Relaxed structures: Hf on BeTe(110)

The contact is strained to fit the semiconductor's face, in one or more orientations, and the learned potential PET-MAD chose the terminations. DFT then relaxed each cell, with the semiconductor's middle held.

A periodic cell with two interfaces (Be52Hf56Te57), relaxed in r2SCAN:
165
Lattice="8.0047 5.6602 0 -8.0047 5.6602 0 4.3323 -1.7247 41.3883" pbc="T T T"
Be -2.001 2.83 0
Be 2.001 2.83 0
Te -4.002 4.245 0
Te 0 4.245 0
Te 4.002 4.245 0
Be -2.001 8.49 0
Be 2.001 8.49 0
Te 0 9.905 0
Te 2.001 1.415 2.001
Be -4.002 5.66 2.001
Be 0 5.66 2.001
Be 4.002 5.66 2.001
Be 8.005 5.66 2.001
Te -2.001 7.075 2.001
Te 2.001 7.075 2.001
Te 6.004 7.075 2.001
Be -2.001 2.83 4.002
Be 2.001 2.83 4.002
Te -4.002 4.245 4.002
Te 0 4.245 4.002
Te 4.002 4.245 4.002
Be -2.001 8.49 4.002
Be 2.001 8.49 4.002
Te 0 9.905 4.002
Te 2.001 1.415 6.004
Be -4.002 5.66 6.004
Be 0 5.66 6.004
Be 4.002 5.66 6.004
Be 8.005 5.66 6.004
Te -2.001 7.075 6.004
Te 2.001 7.075 6.004
Te 6.004 7.075 6.004
Be 2.021 2.888 7.95
Te 0 9.87 7.925
Be -2.022 2.886 7.954
Te -0.001 4.248 7.985
Te -4.01 4.265 8.024
Te 4.01 4.265 8.023
Be -2.007 8.499 8.019
Be 2.009 8.498 8.02
Be 8.004 5.864 9.64
Te 2.045 1.473 9.906
Te 5.959 7.132 9.916
Be 0 5.543 10.033
Be -3.984 5.705 10.008
Be 3.986 5.698 10.01
Te -1.936 7.089 10.083
Te 1.939 7.086 10.085
Te 8.007 4.737 11.748
Te -0.001 4.206 12.13
Te -3.792 4.424 12.193
Te 3.794 4.411 12.196
Hf 0.007 7.527 12.657
Hf -3.248 7.334 12.83
Hf 3.271 7.334 12.825
Hf -1.57 1.679 12.869
Hf 1.588 1.682 12.854
Be 6.18 3.938 13.084
Be 1.841 9.598 13.074
Hf -1.618 5.03 14.541
Hf 1.631 5.027 14.531
Hf 8.024 5.083 14.746
Hf -4.821 5.142 14.92
Hf 4.824 5.144 14.922
Hf -1.596 8.102 15.223
Hf 1.62 8.098 15.209
Hf 3.184 2.499 15.321
Hf 4.833 8.166 15.339
Hf 0.007 2.442 15.362
Hf -3.193 6.331 17.226
Hf 0.018 6.325 17.194
Hf 3.212 6.336 17.241
Hf 1.616 0.696 17.318
Hf 6.395 6.361 17.286
Hf 1.617 3.762 17.644
Hf 4.818 3.722 17.739
Hf 8.019 3.726 17.653
Hf -1.599 3.762 17.668
Hf 3.184 9.404 17.722
Hf -1.566 7.631 19.644
Hf 0.026 2.008 19.687
Hf 3.151 1.969 19.737
Hf 1.629 7.646 19.689
Hf 4.807 7.673 19.697
Hf 3.173 5.025 20.077
Hf 6.426 5.02 20.093
Hf -3.173 5.067 20.109
Hf 0.031 5.05 20.108
Hf 9.598 5.003 20.174
Hf 4.755 3.255 21.983
Hf 7.981 3.202 22.069
Hf -1.571 3.256 22.058
Hf 1.611 3.322 22.219
Hf 3.395 9.046 22.197
Hf 4.73 6.174 22.479
Hf 7.986 6.278 22.5
Hf -1.569 6.255 22.572
Hf 1.572 6.314 22.57
Hf 3.171 0.773 22.77
Be 5.125 1.974 24.359
Hf 6.455 4.352 24.38
Hf 9.549 4.447 24.434
Hf 5.911 7.577 24.7
Hf 3.371 4.062 24.781
Hf -0.001 4.341 24.806
Te 3.063 7.617 24.785
Hf -3.152 5.004 24.888
Hf -0.091 7.372 25.064
Hf 0.754 1.564 25.237
Be 3.367 1.51 25.469
Hf 5.456 2.759 26.764
Te 6.364 5.713 27.018
Te 2.431 -0.127 27.098
Te 2.008 5.548 27.146
Te -1.592 5.701 27.236
Hf -1.207 2.858 27.292
Hf 2.192 2.808 27.384
Te 8.3 2.675 29.247
Be 2.276 6.89 29.258
Te 4.363 8.265 29.253
Be 6.253 6.762 29.437
Be 2.397 0.962 29.482
Be 6.413 1.207 29.469
Te 4.294 2.538 29.51
Te 0.381 2.419 29.657
Be -3.621 3.871 31.344
Be 8.318 3.883 31.343
Te 2.33 5.437 31.324
Te 2.356 -0.406 31.42
Te 6.327 5.328 31.379
Te -1.66 5.35 31.378
Be 0.37 4.013 31.501
Be 4.292 4.009 31.459
Be 2.34 1.096 33.383
Be 6.333 1.109 33.384
Te 0.343 2.519 33.424
Te 4.323 2.527 33.397
Te 8.328 2.52 33.384
Be 2.334 6.782 33.375
Be 6.337 6.767 33.382
Te 4.349 8.176 33.385
Te 2.331 -0.31 35.385
Be -3.672 3.936 35.385
Be 0.33 3.936 35.385
Be 4.332 3.936 35.385
Be 8.335 3.936 35.385
Te -1.671 5.351 35.385
Te 2.331 5.351 35.385
Te 6.333 5.351 35.385
Be 2.331 1.105 37.386
Be 6.333 1.105 37.386
Te 0.33 2.52 37.386
Te 4.332 2.52 37.386
Te 8.335 2.52 37.386
Be 2.331 6.766 37.386
Be 6.333 6.766 37.386
Te 4.332 8.181 37.386
Te 2.331 -0.31 39.387
Be -3.672 3.936 39.387
Be 0.33 3.936 39.387
Be 4.332 3.936 39.387
Be 8.335 3.936 39.387
Te -1.671 5.351 39.387
Te 2.331 5.351 39.387
Te 6.333 5.351 39.387

A periodic cell with two interfaces (Be45Hf69Te53), relaxed in r2SCAN:
167
Lattice="0 5.6602 0 -16.0094 0 0 -3.8293 0.415 42.826" pbc="T T T"
Be -14.008 2.83 0
Be -10.006 2.83 0
Be -6.003 2.83 0
Be -2.001 2.83 0
Te -12.007 4.245 0
Te -8.005 4.245 0
Te -4.002 4.245 0
Te 0 4.245 0
Te -14.008 1.415 2.001
Te -10.006 1.415 2.001
Te -6.003 1.415 2.001
Te -2.001 1.415 2.001
Be -16.009 5.66 2.001
Be -12.007 5.66 2.001
Be -8.005 5.66 2.001
Be -4.002 5.66 2.001
Be -14.008 2.83 4.002
Be -10.006 2.83 4.002
Be -6.004 2.83 4.002
Be -2.001 2.83 4.002
Te -16.009 4.245 4.002
Te -12.007 4.245 4.002
Te -8.005 4.245 4.002
Te -4.002 4.245 4.002
Te -14.008 1.415 6.003
Te -10.006 1.415 6.003
Te -6.003 1.415 6.003
Te -2.001 1.415 6.003
Be -16.009 5.66 6.003
Be -12.007 5.66 6.003
Be -8.005 5.66 6.003
Be -4.002 5.66 6.003
Be -9.983 2.845 8.02
Be -13.974 2.86 7.964
Be -2.039 2.867 7.95
Te -16.001 4.203 7.959
Te -7.994 4.249 8.029
Te -4.044 4.233 8.006
Te -11.985 4.267 8.018
Be -6.019 2.762 8.07
Be -16.009 0.103 9.728
Te -2.047 1.436 9.91
Te -13.969 1.461 9.962
Be -11.959 5.71 9.979
Be -7.948 5.734 9.966
Be -4.061 5.662 9.981
Te -5.984 1.448 10.134
Te -9.983 1.487 10.086
Hf -16.062 1.786 11.927
Te -3.872 4.364 12.117
Te -11.995 4.472 12.109
Te -8.017 4.379 12.152
Te -16.021 4.552 12.157
Be -10.001 2.755 12.269
Hf -10.077 0.328 14.064
Hf -6.893 0.461 14.215
Hf -5.389 3.144 14.21
Hf -1.97 3.196 14.199
Hf -13.261 0.385 14.309
Hf -3.68 0.516 14.328
Hf -14.792 3.092 14.447
Hf -16.391 0.52 14.528
Hf -11.628 2.879 14.498
Hf -8.603 2.912 14.604
Hf -5.367 4.995 16.623
Hf -8.485 5.18 16.623
Hf -6.688 2.153 16.749
Hf -3.629 2.393 16.658
Hf -11.593 4.923 16.684
Hf -2.065 5.058 16.702
Hf -14.775 4.987 16.828
Hf -10.218 1.981 16.904
Hf -13.351 2.123 16.919
Hf -16.509 2.377 16.89
Hf -3.666 0.372 19.218
Hf -8.445 3.135 19.182
Hf -16.45 0.326 19.319
Hf -6.894 0.343 19.26
Hf -5.268 3.163 19.275
Hf -2.088 3.195 19.319
Hf -10.144 0.219 19.39
Hf -13.248 0.29 19.431
Hf -14.874 3.161 19.44
Hf -11.729 3.192 19.441
Hf -3.701 2.215 21.74
Hf -8.427 4.963 21.703
Hf -5.244 5.07 21.688
Hf -6.927 2.232 21.786
Hf -10.039 2.275 21.808
Hf -2.068 5.076 21.765
Hf -16.481 2.199 21.888
Hf -14.886 5.029 21.93
Hf -13.283 2.097 21.977
Hf -11.799 4.997 22.069
Hf -9.849 0.372 24.219
Hf -6.822 0.367 24.246
Hf -3.713 0.387 24.215
Hf -18.115 3.089 24.28
Hf -5.278 3.194 24.28
Hf -16.48 0.307 24.393
Hf -11.687 2.799 24.426
Hf -8.555 3.234 24.358
Hf -14.845 3.219 24.494
Hf -13.532 0.376 24.761
Hf -11.401 4.851 26.46
Hf -18.224 4.988 26.597
Hf -5.228 5.119 26.648
Hf -8.357 5.159 26.71
Hf -3.7 2.22 26.795
Hf -7.036 2.33 26.817
Hf -16.529 2.027 26.999
Hf -13.313 2.57 27.217
Hf -15.457 4.798 27.288
Hf -10.259 1.891 27.361
Hf -13.146 5.564 28.733
Te -5.373 1.225 28.997
Hf -10.083 4.685 29.036
Hf -18.169 0.654 29.227
Hf -18.045 3.471 29.211
Hf -5.898 3.996 29.235
Hf -15.072 2.214 29.666
Hf -8.36 1.868 29.813
Hf -11.67 1.983 30.132
Te -15.722 5.015 30.465
Te -8.005 4.72 30.976
Te -3.812 4.572 31.109
Te -11.974 4.7 31.158
Te -17.792 1.831 32.631
Te -13.842 1.887 32.675
Be -15.824 0.425 32.822
Te -5.878 1.818 32.805
Te -9.817 1.858 32.762
Be -3.844 0.485 32.942
Be -7.826 0.44 33.031
Be -11.821 0.515 33.03
Be -17.842 3.222 34.747
Be -5.834 3.204 34.805
Be -13.845 3.252 34.786
Be -9.827 3.265 34.824
Te -15.835 4.646 34.785
Te -7.829 4.623 34.899
Te -3.836 4.641 34.864
Te -11.839 4.655 34.888
Be -15.836 0.415 36.823
Be -11.834 0.415 36.823
Be -7.832 0.415 36.823
Be -3.829 0.415 36.823
Te -17.838 1.83 36.823
Te -13.835 1.83 36.823
Te -9.833 1.83 36.823
Te -5.831 1.83 36.823
Be -17.838 3.245 38.824
Be -13.835 3.245 38.824
Be -9.833 3.245 38.824
Be -5.831 3.245 38.824
Te -15.836 4.66 38.824
Te -11.834 4.66 38.824
Te -7.832 4.66 38.824
Te -3.829 4.66 38.824
Be -15.836 0.415 40.825
Be -11.834 0.415 40.825
Be -7.832 0.415 40.825
Be -3.829 0.415 40.825
Te -17.838 1.83 40.825
Te -13.835 1.83 40.825
Te -9.833 1.83 40.825
Te -5.831 1.83 40.825

A periodic cell with two interfaces (Be45Hf77Te54), relaxed in r2SCAN:
176
Lattice="8.0047 0 0 0 11.3204 0 -3.8483 -0.7049 44.8681" pbc="T T T"
Be 2.001 2.83 0
Be 6.003 2.83 0
Te 0 4.245 0
Te 4.002 4.245 0
Be 2.001 8.49 0
Be 6.003 8.49 0
Te 0 9.905 0
Te 4.002 9.905 0
Be 0 0 2.001
Be 4.002 0 2.001
Te 2.001 1.415 2.001
Te 6.003 1.415 2.001
Be 0 5.66 2.001
Be 4.002 5.66 2.001
Te 2.001 7.075 2.001
Te 6.003 7.075 2.001
Be 2.001 2.83 4.002
Be 6.003 2.83 4.002
Te 0 4.245 4.002
Te 4.002 4.245 4.002
Be 2.001 8.49 4.002
Be 6.003 8.49 4.002
Te 0 9.905 4.002
Te 4.002 9.905 4.002
Be 0 0 6.003
Be 4.002 0 6.003
Te 2.001 1.415 6.003
Te 6.003 1.415 6.003
Be 0 5.66 6.003
Be 4.002 5.66 6.003
Te 2.001 7.075 6.003
Te 6.003 7.075 6.003
Be 5.971 2.859 7.949
Be 1.999 2.807 8.039
Te 0.001 4.23 8.031
Te 3.99 4.251 7.998
Be 2.032 8.496 7.984
Be 6.01 8.456 8.047
Te 0.02 9.864 7.992
Te 3.992 9.896 8.014
Be -0.016 0.1 9.817
Te 5.881 1.311 9.833
Be 4.162 5.71 9.929
Be 0.032 5.818 9.863
Be 3.826 -0.033 10.004
Te 2.089 7.085 9.995
Te 1.922 1.521 10.134
Te 6.069 7.172 10.119
Te 4.492 4.084 12.005
Hf -0.978 2.513 12.179
Te 3.858 9.707 12.153
Te -0.145 10.61 12.168
Te 0.458 4.999 12.301
Be 2.076 7.933 12.298
Hf 5.956 5.747 14.078
Hf 2.221 1.672 14.249
Hf 6.627 8.872 14.226
Hf 2.958 4.878 14.372
Hf 1.588 9.861 14.364
Hf 0.825 6.905 14.532
Hf 3.685 7.768 14.512
Hf 4.392 -0.215 14.578
Hf -0.711 0.737 14.602
Hf 5.181 2.722 14.618
Hf -0.02 3.576 14.773
Hf 4.829 4.581 16.825
Hf 5.572 7.538 16.797
Hf 1.195 0.408 16.859
Hf 1.966 3.435 16.918
Hf 0.385 8.629 16.916
Hf 3.293 9.57 16.936
Hf 6.204 10.551 16.907
Hf -0.328 5.509 16.97
Hf 2.568 6.49 17.036
Hf 4.029 1.384 17.079
Hf -1.104 2.327 17.218
Hf 5.876 5.791 19.528
Hf 1.513 9.909 19.544
Hf -0.69 0.557 19.593
Hf 2.177 1.65 19.557
Hf 5.106 2.725 19.627
Hf 0.084 3.783 19.606
Hf 2.982 4.768 19.602
Hf 0.796 6.824 19.594
Hf 3.691 7.826 19.635
Hf -1.417 8.834 19.558
Hf 4.416 10.925 19.577
Hf 1.097 0.309 22.129
Hf -1.068 2.401 22.143
Hf 1.857 3.443 22.147
Hf 0.376 8.571 22.145
Hf -1.828 10.598 22.104
Hf 4.02 1.351 22.152
Hf 4.746 4.465 22.155
Hf -0.354 5.51 22.171
Hf 5.456 7.526 22.156
Hf 3.277 9.574 22.169
Hf 2.571 6.511 22.322
Hf -0.695 0.647 24.673
Hf 2.213 1.658 24.672
Hf 5.141 2.731 24.731
Hf 0.078 3.738 24.675
Hf 0.775 6.827 24.75
Hf 4.384 10.909 24.741
Hf 2.966 4.727 24.793
Hf -2.116 5.754 24.768
Hf -1.383 8.821 24.759
Hf 1.491 9.863 24.761
Hf 3.69 7.795 24.997
Hf -1.803 10.631 27.089
Hf 1.033 0.33 27.212
Hf 3.993 1.475 27.225
Hf -1.121 2.395 27.225
Hf 1.766 3.306 27.3
Hf 3.328 9.677 27.34
Hf 4.743 4.454 27.42
Hf -0.219 5.503 27.39
Hf 5.641 7.502 27.363
Hf 0.474 8.656 27.465
Hf 2.924 6.949 28.713
Te 4.431 -0.19 29.672
Hf -0.138 3.656 29.661
Hf -0.554 10.852 29.741
Hf 1.965 1.358 29.847
Hf 2.709 4.289 29.94
Hf 5.166 2.505 30.021
Hf -2.421 5.587 29.977
Hf 0.195 7.038 30.013
Hf 2.069 9.439 30.237
Hf 5.248 8.507 30.269
Te -0.446 1.623 31.645
Hf 2.893 6.759 31.876
Te -0.339 9.071 31.999
Te 0.519 5.059 32.079
Te 4.424 4.241 32.311
Te 3.829 9.271 32.704
Te 2.107 0.788 34.73
Te -1.946 0.725 34.803
Te -1.798 6.509 34.835
Te 2.226 6.426 34.873
Be 4.057 10.691 34.95
Be 0.16 5.204 35.141
Be 4.27 5.174 35.157
Be 0.104 -0.368 35.26
Be -1.873 2.072 36.82
Be 2.142 2.08 36.796
Te 0.141 3.51 36.841
Te 4.154 3.506 36.862
Be -1.846 7.791 36.876
Be 2.197 7.834 36.893
Te 0.164 9.192 36.877
Te 4.164 9.211 36.876
Te -1.847 0.71 38.865
Te 2.155 0.71 38.865
Be 0.154 4.955 38.865
Be 4.156 4.955 38.865
Te -1.847 6.37 38.865
Te 2.155 6.37 38.865
Be 0.154 10.616 38.865
Be 4.156 10.616 38.865
Be -1.847 2.125 40.866
Be 2.155 2.125 40.866
Te 0.154 3.54 40.866
Te 4.156 3.54 40.866
Be -1.847 7.785 40.866
Be 2.155 7.785 40.866
Te 0.154 9.2 40.866
Te 4.156 9.2 40.866
Te -1.847 0.71 42.867
Te 2.155 0.71 42.867
Be 0.154 4.955 42.867
Be 4.156 4.955 42.867
Te -1.847 6.37 42.867
Te 2.155 6.37 42.867
Be 0.154 10.616 42.867
Be 4.156 10.616 42.867

A periodic cell with two interfaces (Be34Hf46Te39), relaxed in r2SCAN:
119
Lattice="0 5.6602 0 -12.0071 0 0 -5.9906 -1.7998 40.0644" pbc="T T T"
Be -10.006 2.83 0
Be -6.003 2.83 0
Be -2.001 2.83 0
Te -8.005 4.245 0
Te -4.002 4.245 0
Te 0 4.245 0
Be -12.007 0 2.001
Be -8.005 0 2.001
Be -4.002 0 2.001
Te -10.006 1.415 2.001
Te -6.003 1.415 2.001
Te -2.001 1.415 2.001
Be -10.006 2.83 4.002
Be -6.003 2.83 4.002
Be -2.001 2.83 4.002
Te -12.007 4.245 4.002
Te -8.005 4.245 4.002
Te -4.002 4.245 4.002
Be -12.007 0 6.003
Be -8.005 0 6.003
Be -4.002 0 6.003
Te -10.006 1.415 6.003
Te -6.003 1.415 6.003
Te -2.001 1.415 6.003
Te -8.019 4.215 7.916
Te -3.989 4.215 7.917
Be -10.014 2.807 8.047
Be -6.004 2.823 8.017
Be -1.994 2.807 8.047
Te -12.008 4.233 8.049
Be -8.014 0.056 9.785
Be -3.995 0.056 9.786
Be -12.008 0.081 9.951
Te -6.005 1.378 10.075
Te -10.01 1.432 10.175
Te -1.999 1.432 10.175
Te -7.931 4.122 11.583
Te -4.078 4.122 11.584
Te -12.008 4.497 12.227
Hf -6.006 2.629 13.135
Hf -9.839 2.724 13.23
Hf -2.172 2.726 13.233
Hf -6.004 -0.142 13.292
Hf -9.481 -0.013 13.457
Hf -2.527 -0.013 13.457
Be -12.006 1 13.769
Hf -12.006 4.29 15.303
Hf -7.567 1.341 15.548
Hf -4.436 1.342 15.548
Hf -13.516 1.333 15.906
Hf -10.493 1.327 15.911
Hf -5.999 4.083 15.872
Hf -9.018 4.176 15.895
Hf -2.981 4.179 15.902
Hf -12.009 0.164 18.286
Hf -6 0.295 18.301
Hf -7.539 3.034 18.342
Hf -4.465 3.035 18.341
Hf -8.965 0.222 18.435
Hf -3.032 0.23 18.437
Hf -13.486 3.105 18.395
Hf -10.521 3.118 18.387
Hf -13.496 1.272 20.925
Hf -10.513 1.272 20.912
Hf -7.492 1.29 20.895
Hf -4.509 1.288 20.894
Hf -12.003 4.081 20.928
Hf -6.001 4.128 20.907
Hf -14.992 4.056 20.952
Hf -9.016 4.055 20.952
Hf -11.994 0.071 23.469
Hf -15.103 0.186 23.482
Hf -8.912 0.205 23.477
Hf -6.003 0.488 23.483
Hf -7.582 3.03 23.523
Hf -4.413 3.024 23.521
Hf -13.476 3.078 23.642
Hf -10.544 3.056 23.639
Hf -6 4.368 25.733
Hf -13.459 1.045 25.829
Hf -10.55 1.043 25.846
Hf -8.977 4.247 26.03
Hf -7.562 1.32 26.128
Hf -4.439 1.316 26.119
Hf -15.039 4.246 26.058
Hf -12.006 3.997 26.322
Te -14.056 2.538 28.121
Te -9.926 2.554 28.119
Te -5.986 2.805 28.067
Te -11.993 -0.376 29.925
Te -15.999 -0.283 29.986
Te -7.987 -0.277 29.986
Be -14.026 4.001 30.246
Be -9.959 4.004 30.245
Be -5.991 4.061 30.264
Be -15.997 1.034 32.037
Be -11.994 1.012 32.001
Be -7.991 1.035 32.039
Te -13.994 2.435 32.083
Te -9.994 2.437 32.082
Te -5.99 2.453 32.077
Te -15.996 -0.385 34.061
Te -11.994 -0.385 34.061
Te -7.992 -0.385 34.061
Be -13.995 3.86 34.061
Be -9.993 3.86 34.061
Be -5.991 3.86 34.061
Be -15.996 1.03 36.062
Be -11.994 1.03 36.062
Be -7.992 1.03 36.062
Te -13.995 2.445 36.062
Te -9.993 2.445 36.062
Te -5.991 2.445 36.062
Te -15.996 -0.385 38.063
Te -11.994 -0.385 38.063
Te -7.992 -0.385 38.063
Be -13.995 3.86 38.063
Be -9.993 3.86 38.063
Be -5.991 3.86 38.063
